Relaxed structures: F-43m CdSe(110) on Fm-3m CaO(100)

4 cells of CdSe(110) on 9 of CaO(100), with [1-11] along [011]; the film is strained by +1.9% and −3.9% in the plane and +0.9% along its normal. The learned potential PET-MAD placed the film on the substrate, for up to three pairs of terminations. DFT then relaxed up to 6 Å on each side of the interface, with the rest of the substrate held and the rest of the film rigid, and the same atoms of each slab alone.

The strained slab of F-43m CdSe(110) alone (44 Cd and 44 Se atoms), relaxed in r2SCAN+rVV10:
88
Lattice="-10.1675 0 0 -3.3892 -10.1675 0 0 0 35.84" pbc="T T F"
Se -11.031 -7.707 6.834
Se -7.637 -5.168 6.832
Se -4.255 -2.624 6.835
Se -0.863 -0.079 6.833
Cd -11.968 -9.975 7.586
Cd -8.578 -7.435 7.585
Cd -5.189 -4.894 7.589
Cd -1.802 -2.348 7.586
Cd -4.979 -9.13 9.081
Cd -11.755 -6.588 9.082
Cd -8.369 -4.046 9.076
Cd -4.979 -1.503 9.083
Se -7.6 -9.13 9.271
Se -4.208 -6.59 9.274
Se -10.989 -4.046 9.269
Se -7.6 -1.505 9.271
Se -10.989 -7.819 11.343
Se -7.602 -5.274 11.34
Se -4.211 -2.736 11.343
Se -0.823 -0.193 11.341
Cd -8.358 -7.806 11.435
Cd -4.97 -5.266 11.434
Cd -1.58 -2.724 11.433
Cd -8.36 -0.182 11.434
Se -7.583 -9.134 13.558
Cd -4.958 -9.125 13.558
Cd -11.736 -6.583 13.558
Se -4.194 -6.592 13.558
Se -10.972 -4.05 13.558
Cd -8.347 -4.042 13.558
Se -7.583 -1.508 13.558
Cd -4.958 -1.5 13.558
Se -10.972 -7.863 15.739
Cd -8.347 -7.854 15.739
Se -7.583 -5.321 15.739
Cd -4.958 -5.312 15.739
Se -4.194 -2.779 15.739
Cd -1.569 -2.771 15.739
Cd -8.347 -0.229 15.739
Se -0.805 -0.237 15.739
Se -7.583 -9.134 17.92
Cd -4.958 -9.125 17.92
Cd -11.736 -6.583 17.92
Se -4.194 -6.592 17.92
Se -10.972 -4.05 17.92
Cd -8.347 -4.042 17.92
Se -7.583 -1.508 17.92
Cd -4.958 -1.5 17.92
Se -10.972 -7.863 20.101
Cd -8.347 -7.854 20.101
Se -7.583 -5.321 20.101
Cd -4.958 -5.312 20.101
Se -4.194 -2.779 20.101
Cd -1.569 -2.771 20.101
Cd -8.347 -0.229 20.101
Se -0.805 -0.237 20.101
Se -7.583 -9.134 22.282
Cd -4.958 -9.125 22.282
Cd -11.736 -6.583 22.282
Se -4.194 -6.592 22.282
Se -10.972 -4.05 22.282
Cd -8.347 -4.042 22.282
Se -7.583 -1.508 22.282
Cd -4.958 -1.5 22.282
Cd -8.359 -7.809 24.406
Cd -4.97 -5.267 24.406
Cd -1.58 -2.725 24.406
Cd -8.359 -0.183 24.406
Se -10.99 -7.819 24.498
Se -7.601 -5.277 24.498
Se -4.212 -2.735 24.498
Se -0.823 -0.194 24.498
Se -7.602 -9.132 26.572
Se -4.213 -6.59 26.572
Se -10.991 -4.049 26.572
Se -7.602 -1.507 26.572
Cd -4.981 -9.133 26.76
Cd -11.759 -6.592 26.76
Cd -8.37 -4.05 26.76
Cd -4.981 -1.508 26.76
Cd -11.969 -9.978 28.256
Cd -8.58 -7.436 28.256
Cd -5.191 -4.894 28.256
Cd -1.802 -2.352 28.256
Se -11.032 -7.709 29.009
Se -7.643 -5.168 29.009
Se -4.254 -2.626 29.009
Se -0.865 -0.084 29.009
